Relaxed structures: Fm-3m YB12(100) on Fm-3m SrO(100)

1 cell of YB12(100) on 2 of SrO(100), with [01-1] along [001]; the film is strained by −2.8% and −2.8% in the plane and +1.6% along its normal. The learned potential PET-MAD placed the film on the substrate, for up to three pairs of terminations. DFT then relaxed up to 6 Å on each side of the interface, with the rest of the substrate held and the rest of the film rigid, and the same atoms of each slab alone.

The interface (36 B, 14 O, 14 Sr and 3 Y atoms), relaxed in r2SCAN+rVV10:
67
Lattice="3.6408 3.6408 0 -3.6408 3.6408 0 0 0 40.96" pbc="T T F"
Sr 0 0 6.787
Sr 0 3.641 6.787
O -1.822 5.457 6.858
O 1.819 5.457 6.858
O -0.001 0.001 9.338
Sr -1.82 1.822 9.337
Sr 1.821 1.822 9.337
O -0.001 3.642 9.338
Sr 0 0 11.919
O -1.82 1.82 11.919
O 1.82 1.82 11.919
Sr 0 3.641 11.919
O 0 0 14.493
Sr -1.82 1.82 14.493
Sr 1.82 1.82 14.493
O 0 3.641 14.493
Sr 0 0 17.067
O -1.82 1.82 17.067
O 1.82 1.82 17.067
Sr 0 3.641 17.067
Sr -1.789 1.816 19.623
Sr 1.79 1.816 19.624
O 0 3.653 19.627
O 0 7.262 19.624
O -1.706 1.811 22.186
O 1.706 1.812 22.202
Sr 0.001 3.798 22.211
Sr 0.001 7.105 22.206
B -1.5 1.806 23.692
B 1.494 1.805 23.703
B -0.01 1.037 24.358
B -0.012 2.576 24.363
B -0.926 5.448 24.922
B 0.921 5.448 24.913
B 0.001 4.018 25.226
B 0.001 6.88 25.229
B -2.399 2.992 26.466
B 2.402 2.994 26.468
B -1.238 4.258 26.468
B 1.241 4.26 26.466
Y 0.004 1.811 26.714
B 0.002 4.312 27.83
B -1.324 5.446 27.753
B 1.328 5.446 27.751
B 0.002 6.575 27.829
B -1.149 1.8 29.016
B 1.155 1.801 29.018
B 0.002 0.492 29.06
B 0.001 3.111 29.071
B -1.205 3.015 30.331
B 1.208 3.02 30.331
B -2.381 4.233 30.308
B 2.385 4.234 30.31
Y 0.003 5.435 30.326
B 0.003 0.542 31.526
B -1.23 1.784 31.612
B 1.235 1.785 31.608
B 0.002 3.017 31.636
B 0.001 6.636 32.714
B -1.266 5.432 32.878
B 1.271 5.432 32.885
B 0.003 4.106 32.952
Y 0.001 1.817 34.018
B 1.41 4.144 33.958
B -1.403 4.155 33.965
B -2.696 3.02 34.162
B 2.699 3.013 34.164

The strained slab of Fm-3m YB12(100) alone (36 B and 3 Y atoms), relaxed in r2SCAN+rVV10:
39
Lattice="3.6408 3.6408 0 -3.6408 3.6408 0 0 0 23.04" pbc="T T F"
B -0.001 0.968 6.489
B -1.392 1.8 6.522
B 1.389 1.8 6.523
B -0.002 2.635 6.491
B -0.914 5.443 7.415
B 0.912 5.443 7.415
B -0.001 4 7.562
B -0.001 6.887 7.567
B -2.43 3.025 8.854
B 2.429 3.025 8.854
B -1.208 4.218 8.854
B 1.206 4.218 8.853
Y 0 1.806 9.044
B -1.324 5.442 10.117
B 1.323 5.442 10.116
B -0.001 4.309 10.218
B -0.001 6.572 10.218
B 0 0.489 11.424
B -1.152 1.797 11.38
B 1.152 1.798 11.382
B -0.002 3.108 11.435
B -1.207 3.013 12.695
B 1.205 3.017 12.695
B -2.384 4.23 12.673
B 2.383 4.231 12.674
Y 0 5.432 12.69
B 0 0.539 13.89
B -1.233 1.781 13.976
B 1.233 1.782 13.972
B -0.001 3.014 14.001
B -0.001 6.633 15.078
B -1.268 5.429 15.243
B 1.269 5.429 15.249
B 0 4.103 15.316
B 1.407 4.141 16.322
B -1.406 4.152 16.329
Y -0.002 1.815 16.382
B -2.699 3.017 16.526
B 2.697 3.01 16.528

The interface (36 B, 14 O, 14 Sr and 3 Y atoms), relaxed in r2SCAN+rVV10:
67
Lattice="3.6408 3.6408 0 -3.6408 3.6408 0 0 0 43.2" pbc="T T F"
Sr 0 0 7.461
Sr 0 3.641 7.461
O -1.822 5.457 7.532
O 1.819 5.457 7.532
O -0.001 0.001 10.012
Sr -1.82 1.822 10.011
Sr 1.821 1.822 10.011
O -0.001 3.642 10.012
Sr 0 0 12.592
O -1.82 1.82 12.592
O 1.82 1.82 12.592
Sr 0 3.641 12.592
O 0 0 15.167
Sr -1.82 1.82 15.167
Sr 1.82 1.82 15.167
O 0 3.641 15.167
Sr 0 0 17.741
O -1.82 1.82 17.741
O 1.82 1.82 17.741
Sr 0 3.641 17.741
O 0.005 0.011 20.327
Sr -1.82 1.821 20.291
O 0.005 3.63 20.327
Sr -1.809 5.461 20.303
O 1.771 5.461 22.627
Sr 0.011 0.012 22.945
Sr 0.011 3.629 22.944
O -1.76 5.461 23.345
Y -1.763 5.462 25.689
B -0.57 0.907 25.765
B -0.569 2.735 25.765
B -3.124 3.251 26.016
B 0.519 4.033 26.014
B -1.792 3.13 26.998
B 1.848 4.154 27
B 0.53 5.462 26.953
B -0.635 1.821 27.212
B 1.84 3.004 28.276
B -1.8 4.281 28.273
B -0.535 5.463 28.271
B 0.556 1.821 28.384
Y -1.785 1.821 29.61
B 0.639 3.078 29.589
B -2.995 4.205 29.59
B -0.56 4.256 29.567
B -0.554 6.668 29.565
B 0.548 1.822 30.848
B -0.474 5.464 30.846
B 1.856 2.976 30.889
B -1.783 4.312 30.9
B -0.657 1.822 32.052
B -1.783 3.143 32.137
B 1.857 4.142 32.13
B 0.732 5.464 32.05
Y -1.782 5.461 33.247
B -0.571 0.608 33.401
B -3.001 3.03 33.405
B -0.566 3.035 33.404
B 0.643 4.252 33.403
B -0.34 1.823 34.676
B 0.413 5.464 34.684
B -1.782 2.74 34.837
B 1.858 4.547 34.835
B 1.022 1.817 35.73
B -0.954 5.46 35.732
B 1.856 3.226 35.752
B -1.786 4.057 35.764

The strained slab of Fm-3m YB12(100) alone (36 B and 3 Y atoms), relaxed in r2SCAN+rVV10:
39
Lattice="3.6408 3.6408 0 -3.6408 3.6408 0 0 0 23.04" pbc="T T F"
B -2.706 3.027 6.499
B -0.851 3.027 6.498
Y -1.779 5.444 6.664
B -0.341 0.462 6.789
B 0.425 4.103 6.789
B 1.862 4.077 7.689
B -0.534 1.806 7.78
B 0.618 5.447 7.781
B -1.779 3.039 7.938
B 1.862 3.003 9.025
B 0.602 1.802 9.063
B -1.778 4.22 9.135
B -0.518 5.443 9.064
B 0.659 3.045 10.332
B -0.576 6.687 10.332
B 0.603 0.605 10.356
Y -1.778 1.822 10.361
B -0.518 4.245 10.356
B 0.554 1.822 11.619
B -0.469 5.465 11.617
B 1.861 2.976 11.659
B -1.777 4.312 11.671
B -0.651 1.822 12.823
B 0.738 5.464 12.821
B -1.778 3.143 12.907
B 1.862 4.142 12.901
Y -1.777 5.462 14.018
B -0.566 0.608 14.172
B -2.996 3.03 14.175
B -0.561 3.035 14.175
B 0.649 4.253 14.173
B -0.335 1.823 15.447
B 0.418 5.464 15.455
B -1.777 2.741 15.608
B 1.864 4.547 15.605
B 1.028 1.817 16.501
B 1.862 3.226 16.522
B -1.78 4.058 16.535
B -0.949 5.46 16.503
